Relaxed structures from a DFT study of these cases:
- a large monolayer island on the (111) surface of Ir (Fm-3m); unreconstructed, the B step (close-packed, with a triangular microfacet) and the open step along [11-2]
- the A step (close-packed, with a square microfacet) on the (111) surface of Ir (Fm-3m); unreconstructed, one layer high
- the B step (close-packed, with a triangular microfacet) on the (111) surface of Ir (Fm-3m); unreconstructed, one layer high
- the open step along [11-2] on the (111) surface of Ir (Fm-3m); unreconstructed, one layer high

They can include metastable forms, forms that only their symmetry keeps from distorting, and reference structures, such as a clean host or a free molecule. Many lattices were held, and may come from another functional.

A slab (81 Ir atoms), relaxed in PBEsol:
81
Lattice="4.6974 0 0 -1.5658 13.7398 0 0 0 29.5" pbc="T T F"
Ir 3.135 1.585 6.165
Ir 0.78 2.816 6.336
Ir 3.128 4.153 6.527
Ir 0.785 5.464 6.743
Ir 3.13 6.78 6.955
Ir 0.788 8.115 7.17
Ir 3.136 9.453 7.384
Ir 0.794 10.784 7.593
Ir 3.153 12.1 7.798
Ir 0.797 13.458 7.932
Ir 0.023 1.011 8.133
Ir 2.333 2.408 8.442
Ir -0.015 3.762 8.675
Ir 2.343 5.1 8.888
Ir -0.002 6.437 9.098
Ir 2.351 7.766 9.308
Ir 0 9.108 9.521
Ir 2.351 10.444 9.735
Ir 0.008 11.788 9.942
Ir 2.35 13.124 10.145
Ir 1.566 0.715 10.362
Ir 3.918 2.045 10.586
Ir 1.565 3.389 10.809
Ir 3.916 4.73 11.037
Ir 1.563 6.067 11.263
Ir -0.787 7.408 11.477
Ir 1.561 8.747 11.687
Ir -0.79 10.079 11.912
Ir 1.561 11.415 12.124
Ir -0.783 12.755 12.33
Ir 3.14 0.345 12.559
Ir 0.791 1.686 12.774
Ir 3.138 3.023 12.992
Ir 0.784 4.369 13.229
Ir 3.132 5.706 13.445
Ir 0.782 7.045 13.661
Ir 3.13 8.389 13.875
Ir 0.779 9.73 14.1
Ir 3.127 11.068 14.318
Ir 0.78 12.404 14.535
Ir 0 0 14.75
Ir 2.352 1.336 14.965
Ir 0.004 2.672 15.182
Ir 2.352 4.01 15.4
Ir 0.002 5.351 15.625
Ir 2.35 6.694 15.839
Ir -0.001 8.034 16.055
Ir 2.347 9.371 16.271
Ir -0.006 10.717 16.508
Ir 2.34 12.054 16.726
Ir -0.008 13.394 16.941
Ir 3.915 0.985 17.17
Ir 1.571 2.325 17.376
Ir 3.921 3.661 17.588
Ir 1.57 4.993 17.813
Ir 3.918 6.331 18.023
Ir 1.568 7.673 18.237
Ir -0.785 9.01 18.463
Ir 1.567 10.351 18.691
Ir -0.786 11.695 18.914
Ir 1.565 13.024 19.138
Ir 0.781 0.616 19.355
Ir 3.124 1.952 19.558
Ir 0.781 3.296 19.765
Ir 3.131 4.632 19.979
Ir 0.78 5.974 20.192
Ir 3.134 7.302 20.402
Ir 0.789 8.64 20.612
Ir 3.146 9.977 20.825
Ir 0.798 11.332 21.058
Ir 3.108 12.729 21.367
Ir 2.335 0.282 21.568
Ir -0.021 1.64 21.702
Ir 2.337 2.956 21.907
Ir -0.004 4.287 22.116
Ir 2.344 5.624 22.33
Ir 0.001 6.96 22.545
Ir 2.346 8.276 22.757
Ir 0.004 9.587 22.973
Ir 2.352 10.924 23.164
Ir -0.004 12.154 23.335

A slab (59 Ir atoms), relaxed in PBEsol:
59
Lattice="4.6974 0 0 -1.5658 13.7398 0 0 0 24.7" pbc="T T F"
Ir 2.355 2.566 6.162
Ir -0.006 3.801 6.333
Ir 2.343 5.132 6.526
Ir 0.001 6.452 6.743
Ir 2.348 7.763 6.954
Ir 0.007 9.101 7.172
Ir 2.356 10.436 7.389
Ir 0.017 11.765 7.598
Ir 2.376 13.08 7.805
Ir 1.583 0.7 7.931
Ir 3.939 1.992 8.134
Ir 1.549 3.391 8.438
Ir 3.898 4.744 8.674
Ir 1.557 6.084 8.884
Ir -0.788 7.424 9.092
Ir 1.562 8.755 9.316
Ir -0.787 10.095 9.529
Ir 1.565 11.428 9.747
Ir -0.777 12.772 9.949
Ir 3.133 0.365 10.15
Ir 0.783 1.696 10.362
Ir 3.131 3.028 10.585
Ir 0.778 4.369 10.808
Ir 3.132 5.715 11.034
Ir 0.777 7.051 11.261
Ir 3.126 8.39 11.471
Ir 0.77 9.737 11.707
Ir 3.117 11.068 11.928
Ir 0.769 12.408 12.135
Ir 0 0 12.35
Ir 2.363 1.332 12.565
Ir 0.015 2.672 12.772
Ir 2.362 4.003 12.993
Ir 0.006 5.35 13.229
Ir 2.355 6.689 13.439
Ir 0 8.025 13.666
Ir 2.353 9.37 13.892
Ir 0 10.712 14.115
Ir 2.348 12.043 14.338
Ir -0.002 13.374 14.55
Ir 3.908 0.968 14.751
Ir 1.566 2.312 14.953
Ir 3.919 3.645 15.171
Ir 1.569 4.985 15.384
Ir 3.92 6.316 15.608
Ir 1.575 7.656 15.816
Ir -0.766 8.995 16.026
Ir 1.583 10.349 16.262
Ir -0.807 11.747 16.566
Ir 1.548 13.04 16.769
Ir 0.755 0.66 16.895
Ir 3.115 1.974 17.102
Ir 0.776 3.304 17.311
Ir 3.124 4.639 17.528
Ir 0.783 5.976 17.746
Ir 3.13 7.288 17.957
Ir 0.788 8.608 18.174
Ir 3.138 9.939 18.367
Ir 0.777 11.174 18.538
